Relaxed crystal structures

NbRhGe (F-43m), relaxed in r2SCAN:
{"group": "F-43m", "cell": {"a": 5.94}, "sites": [["Nb", "4a", 0, 0, 0], ["Ge", "4b", 0.5, 0.5, 0.5], ["Rh", "4c", 0.25, 0.25, 0.25]]}
